Relaxed structures: Pmc21 ScAlN2(010) [wurtzite (10-10)] on P63/mmc BN(0001)

4 cells of ScAlN2(010) on 12 of BN(0001), with [001] along [11-20]; the film is strained by +1.4% and −2.1% in the plane and +0.3% along its normal. The learned potential PET-MAD placed the film on the substrate, for up to three pairs of terminations. DFT then relaxed up to 6 Å on each side of the interface, with the rest of the substrate held and the rest of the film rigid, and the same atoms of each slab alone.

The interface (32 Al, 72 B, 136 N and 32 Sc atoms), relaxed in r2SCAN+rVV10:
272
Lattice="-5.0046 0 0 0 -13.0023 0 0 0 53.76" pbc="T T F"
N -3.737 -12.28 6.534
N -1.235 -12.28 6.534
B -4.988 -11.557 6.534
B -2.486 -11.557 6.534
N -4.988 -10.113 6.534
N -2.486 -10.113 6.534
B -3.737 -9.39 6.534
B -1.234 -9.39 6.534
N -3.737 -7.946 6.534
N -1.235 -7.946 6.534
B -4.988 -7.223 6.534
B -2.486 -7.223 6.534
N -4.988 -5.779 6.534
N -2.486 -5.779 6.534
B -3.737 -5.056 6.534
B -1.234 -5.056 6.534
N -3.737 -3.611 6.534
N -1.235 -3.611 6.534
B -4.988 -2.889 6.534
B -2.486 -2.889 6.534
N -4.988 -1.444 6.534
N -2.486 -1.444 6.534
B -3.737 -0.722 6.534
B -1.234 -0.722 6.534
B -3.763 -12.289 9.857
B -1.261 -12.289 9.857
N -2.512 -11.567 9.857
N -0.01 -11.567 9.857
B -2.512 -10.122 9.857
B -0.01 -10.122 9.857
N -3.763 -9.4 9.857
N -1.261 -9.4 9.857
B -3.763 -7.955 9.857
B -1.261 -7.955 9.857
N -2.512 -7.233 9.857
N -0.01 -7.233 9.857
B -2.512 -5.788 9.857
B -0.01 -5.788 9.857
N -3.763 -5.066 9.857
N -1.261 -5.066 9.857
B -3.763 -3.621 9.857
B -1.261 -3.621 9.857
N -2.512 -2.898 9.857
N -0.01 -2.898 9.857
B -2.512 -1.454 9.857
B -0.01 -1.454 9.857
N -3.763 -0.732 9.857
N -1.261 -0.732 9.857
N -3.753 -12.28 13.226
N -1.251 -12.28 13.226
B -2.502 -11.558 13.226
B 0 -11.558 13.226
N -2.502 -10.113 13.226
N 0 -10.113 13.226
B -3.753 -9.39 13.226
B -1.251 -9.39 13.226
N -3.753 -7.946 13.226
N -1.251 -7.946 13.226
B -2.502 -7.223 13.226
B 0 -7.223 13.226
N -2.502 -5.779 13.226
N 0 -5.779 13.226
B -3.753 -5.056 13.226
B -1.251 -5.056 13.226
N -3.753 -3.612 13.226
N -1.251 -3.612 13.226
B -2.502 -2.889 13.226
B 0 -2.889 13.226
N -2.502 -1.445 13.226
N 0 -1.445 13.226
B -3.753 -0.722 13.226
B -1.251 -0.722 13.226
B -3.753 -12.28 16.461
B -1.251 -12.28 16.461
N -2.502 -11.558 16.461
N 0 -11.558 16.461
B -2.502 -10.113 16.461
B 0 -10.113 16.461
N -3.753 -9.39 16.461
N -1.251 -9.39 16.461
B -3.753 -7.946 16.461
B -1.251 -7.946 16.461
N -2.502 -7.223 16.461
N 0 -7.223 16.461
B -2.502 -5.779 16.461
B 0 -5.779 16.461
N -3.753 -5.056 16.461
N -1.251 -5.056 16.461
B -3.753 -3.612 16.461
B -1.251 -3.612 16.461
N -2.502 -2.889 16.461
N 0 -2.889 16.461
B -2.502 -1.445 16.461
B 0 -1.445 16.461
N -3.753 -0.722 16.461
N -1.251 -0.722 16.461
N -1.253 -12.29 19.748
N -3.756 -3.624 19.736
N -1.253 -3.624 19.73
B -2.504 -2.902 19.721
B -0.003 -2.902 19.72
N -2.505 -1.456 19.713
N -0.002 -1.456 19.713
B -3.756 -0.733 19.72
B -1.253 -0.732 19.723
N -3.755 -12.291 19.761
B -2.503 -11.567 19.777
B -0.003 -11.567 19.777
N -2.504 -10.124 19.822
N -0.002 -10.124 19.823
B -3.755 -9.402 19.836
B -1.253 -9.4 19.837
N -1.253 -7.957 19.836
B -2.503 -7.236 19.834
B -0.003 -7.236 19.833
N -2.505 -5.791 19.795
N -0.002 -5.791 19.793
B -3.756 -5.071 19.771
B -1.253 -5.07 19.777
N -3.756 -7.957 19.853
N -1.254 -0.72 22.823
N -1.254 -5.095 22.926
B -1.258 -3.656 22.939
B -3.762 -3.622 22.945
N -2.507 -2.909 22.906
N -0.01 -2.906 22.933
B -2.485 -1.46 22.926
B -0.024 -1.458 22.924
B -3.763 -12.281 22.973
B -1.26 -12.285 22.988
N -2.52 -11.558 23.01
N -0.004 -11.56 23.04
N -3.758 -0.744 23.048
B -2.478 -10.105 23.213
B -0.039 -10.108 23.23
B -2.492 -5.809 23.155
B -0.026 -5.809 23.177
N -3.761 -5.059 23.157
N -1.258 -9.4 23.33
B -3.775 -7.925 23.273
N -3.761 -9.402 23.395
N -2.532 -7.222 23.383
N -0.003 -7.218 23.461
B -1.282 -7.969 23.949
N -1.389 -7.996 25.558
Sc -3.52 -11.212 25.696
Sc -3.604 -7.959 25.703
Sc -3.554 -4.71 25.708
Sc -3.563 -1.451 25.701
N -1.535 -4.71 25.815
N -1.544 -1.46 25.825
N -1.53 -11.227 25.866
Al -1.008 -9.626 26.63
Al -1.024 -6.313 26.611
Al -1.041 -12.85 26.67
Al -1.051 -3.082 26.652
N -4.125 -12.832 26.766
N -4.108 -9.572 26.768
N -4.126 -6.359 26.763
N -4.137 -3.088 26.764
N -1.612 -9.551 28.403
N -1.621 -6.37 28.386
Al -3.49 -12.836 28.548
N -1.614 -12.834 28.47
Al -3.487 -9.58 28.548
Al -3.494 -6.345 28.546
Al -3.496 -3.087 28.543
N -1.621 -3.101 28.455
N -3.93 -11.199 29.475
Sc -1.076 -11.195 29.52
N -3.932 -7.96 29.48
Sc -1.07 -7.958 29.527
N -3.935 -4.726 29.471
Sc -1.081 -4.732 29.514
N -3.933 -1.463 29.479
Sc -1.074 -1.467 29.536
Sc -3.581 -11.214 31.584
N -1.425 -11.211 31.629
Sc -3.581 -7.964 31.584
N -1.425 -7.96 31.629
Sc -3.581 -4.713 31.584
N -1.425 -4.71 31.629
Sc -3.581 -1.463 31.584
N -1.425 -1.459 31.629
Al -0.997 -12.84 32.574
Al -0.997 -9.59 32.574
Al -0.997 -6.339 32.574
Al -0.997 -3.089 32.574
N -4.124 -12.841 32.7
N -4.124 -9.59 32.7
N -4.124 -6.339 32.7
N -4.124 -3.089 32.7
N -1.621 -12.839 34.333
N -1.621 -9.588 34.333
N -1.621 -6.337 34.333
N -1.621 -3.087 34.333
Al -3.5 -12.839 34.461
Al -3.5 -9.589 34.461
Al -3.5 -6.338 34.461
Al -3.5 -3.088 34.461
N -3.926 -11.209 35.406
N -3.926 -7.958 35.406
N -3.926 -4.707 35.406
N -3.926 -1.457 35.406
Sc -1.079 -11.213 35.451
Sc -1.079 -7.963 35.451
Sc -1.079 -4.712 35.451
Sc -1.079 -1.462 35.451
Sc -3.581 -11.214 37.519
Sc -3.581 -7.964 37.519
Sc -3.581 -4.713 37.519
Sc -3.581 -1.463 37.519
N -1.425 -11.211 37.563
N -1.425 -7.96 37.563
N -1.425 -4.71 37.563
N -1.425 -1.459 37.563
Al -0.997 -12.84 38.508
Al -0.997 -9.59 38.508
Al -0.997 -6.339 38.508
Al -0.997 -3.089 38.508
N -4.124 -12.841 38.635
N -4.124 -9.59 38.635
N -4.124 -6.339 38.635
N -4.124 -3.089 38.635
N -1.621 -12.839 40.268
N -1.621 -9.588 40.268
N -1.621 -6.337 40.268
N -1.621 -3.087 40.268
Al -3.5 -12.839 40.396
Al -3.5 -9.589 40.396
Al -3.5 -6.338 40.396
Al -3.5 -3.088 40.396
N -3.926 -11.209 41.34
N -3.926 -7.958 41.34
N -3.926 -4.707 41.34
N -3.926 -1.457 41.34
Sc -1.079 -11.213 41.386
Sc -1.079 -7.963 41.386
Sc -1.079 -4.712 41.386
Sc -1.079 -1.462 41.386
Sc -3.579 -11.209 43.447
Sc -3.579 -7.959 43.447
Sc -3.579 -4.708 43.447
Sc -3.579 -1.458 43.447
N -1.43 -11.209 43.491
N -1.43 -7.959 43.491
N -1.43 -4.708 43.491
N -1.43 -1.457 43.491
Al -0.996 -12.834 44.414
Al -0.996 -9.584 44.414
Al -0.996 -6.333 44.414
Al -0.996 -3.083 44.414
N -4.131 -12.835 44.541
N -4.131 -9.584 44.541
N -4.131 -6.334 44.541
N -4.131 -3.083 44.541
N -1.639 -12.836 46.192
N -1.639 -9.585 46.192
N -1.639 -6.335 46.192
N -1.639 -3.084 46.192
Al -3.56 -12.836 46.348
Al -3.56 -9.585 46.348
Al -3.56 -6.335 46.348
Al -3.56 -3.084 46.348
N -4.023 -11.212 47.205
Sc -1.048 -11.211 47.223
N -4.023 -7.962 47.205
Sc -1.048 -7.961 47.223
N -4.023 -4.711 47.205
Sc -1.048 -4.71 47.223
N -4.023 -1.46 47.205
Sc -1.048 -1.46 47.223

The strained slab of Pmc21 ScAlN2(010) [wurtzite (10-10)] alone (32 Al, 64 N and 32 Sc atoms), relaxed in r2SCAN+rVV10:
128
Lattice="-5.0046 0 0 0 -13.0023 0 0 0 34.56" pbc="T T F"
Sc -3.551 -11.198 6.521
Sc -3.551 -7.947 6.521
Sc -3.551 -4.697 6.521
Sc -3.551 -1.446 6.521
N -1.523 -11.198 6.568
N -1.523 -7.947 6.568
N -1.523 -4.697 6.568
N -1.523 -1.446 6.568
Al -1.048 -12.823 7.418
Al -1.048 -9.572 7.418
Al -1.047 -6.322 7.418
Al -1.048 -3.071 7.418
N -4.125 -12.823 7.563
N -4.125 -9.572 7.563
N -4.125 -6.322 7.563
N -4.125 -3.071 7.563
N -1.616 -12.823 9.223
N -1.616 -9.572 9.223
N -1.616 -6.322 9.223
N -1.616 -3.071 9.223
Al -3.489 -12.823 9.348
Al -3.489 -9.572 9.348
Al -3.489 -6.322 9.348
Al -3.489 -3.071 9.348
N -3.931 -11.198 10.271
Sc -1.074 -11.198 10.318
N -3.931 -7.947 10.271
Sc -1.074 -7.947 10.318
N -3.931 -4.697 10.271
Sc -1.074 -4.697 10.318
N -3.931 -1.446 10.271
Sc -1.074 -1.446 10.318
Sc -3.578 -11.204 12.379
N -1.423 -11.2 12.424
Sc -3.578 -7.953 12.379
N -1.423 -7.95 12.424
Sc -3.578 -4.702 12.379
N -1.423 -4.699 12.424
Sc -3.578 -1.452 12.379
N -1.423 -1.448 12.424
Al -0.995 -12.83 13.369
Al -0.995 -9.579 13.369
Al -0.995 -6.329 13.369
Al -0.995 -3.078 13.369
N -4.121 -12.83 13.496
N -4.121 -9.579 13.496
N -4.121 -6.329 13.496
N -4.121 -3.078 13.496
N -1.619 -12.828 15.129
N -1.619 -9.577 15.129
N -1.619 -6.327 15.129
N -1.619 -3.076 15.129
Al -3.498 -12.829 15.257
Al -3.498 -9.578 15.257
Al -3.498 -6.327 15.257
Al -3.498 -3.077 15.257
N -3.924 -11.198 16.201
Sc -1.076 -11.203 16.246
Sc -1.076 -7.952 16.246
N -3.924 -7.947 16.201
N -3.924 -4.697 16.201
Sc -1.076 -4.702 16.246
Sc -1.076 -1.451 16.246
N -3.924 -1.446 16.201
Sc -3.578 -11.204 18.314
Sc -3.578 -7.953 18.314
Sc -3.578 -4.702 18.314
Sc -3.578 -1.452 18.314
N -1.423 -11.2 18.358
N -1.423 -7.95 18.358
N -1.423 -4.699 18.358
N -1.423 -1.448 18.358
Al -0.995 -12.83 19.303
Al -0.995 -9.579 19.303
Al -0.995 -6.329 19.303
Al -0.995 -3.078 19.303
N -4.121 -12.83 19.43
N -4.121 -9.579 19.43
N -4.121 -6.329 19.43
N -4.121 -3.078 19.43
N -1.619 -12.828 21.063
N -1.619 -9.577 21.063
N -1.619 -6.327 21.063
N -1.619 -3.076 21.063
Al -3.498 -12.829 21.191
Al -3.498 -9.578 21.191
Al -3.498 -6.327 21.191
Al -3.498 -3.077 21.191
N -3.924 -11.198 22.136
N -3.924 -7.947 22.136
N -3.924 -4.697 22.136
N -3.924 -1.446 22.136
Sc -1.076 -11.203 22.181
Sc -1.076 -7.952 22.181
Sc -1.076 -4.702 22.181
Sc -1.076 -1.451 22.181
Sc -3.576 -11.199 24.242
Sc -3.576 -7.948 24.242
Sc -3.576 -4.697 24.242
Sc -3.576 -1.447 24.242
N -1.427 -11.198 24.286
N -1.427 -7.948 24.286
N -1.427 -4.697 24.286
N -1.427 -1.447 24.286
Al -0.993 -12.824 25.209
Al -0.993 -9.573 25.209
Al -0.993 -6.323 25.209
Al -0.993 -3.072 25.209
N -4.128 -12.824 25.336
N -4.128 -9.573 25.336
N -4.128 -6.323 25.336
N -4.128 -3.072 25.336
N -1.637 -12.825 26.987
N -1.637 -9.575 26.987
N -1.637 -6.324 26.987
N -1.637 -3.074 26.987
Al -3.557 -12.825 27.143
Al -3.557 -9.575 27.143
Al -3.557 -6.324 27.143
Al -3.557 -3.074 27.143
N -4.021 -11.201 28
Sc -1.045 -11.201 28.018
N -4.021 -7.951 28
Sc -1.045 -7.95 28.018
N -4.021 -4.7 28
Sc -1.045 -4.7 28.018
N -4.021 -1.45 28
Sc -1.045 -1.449 28.018
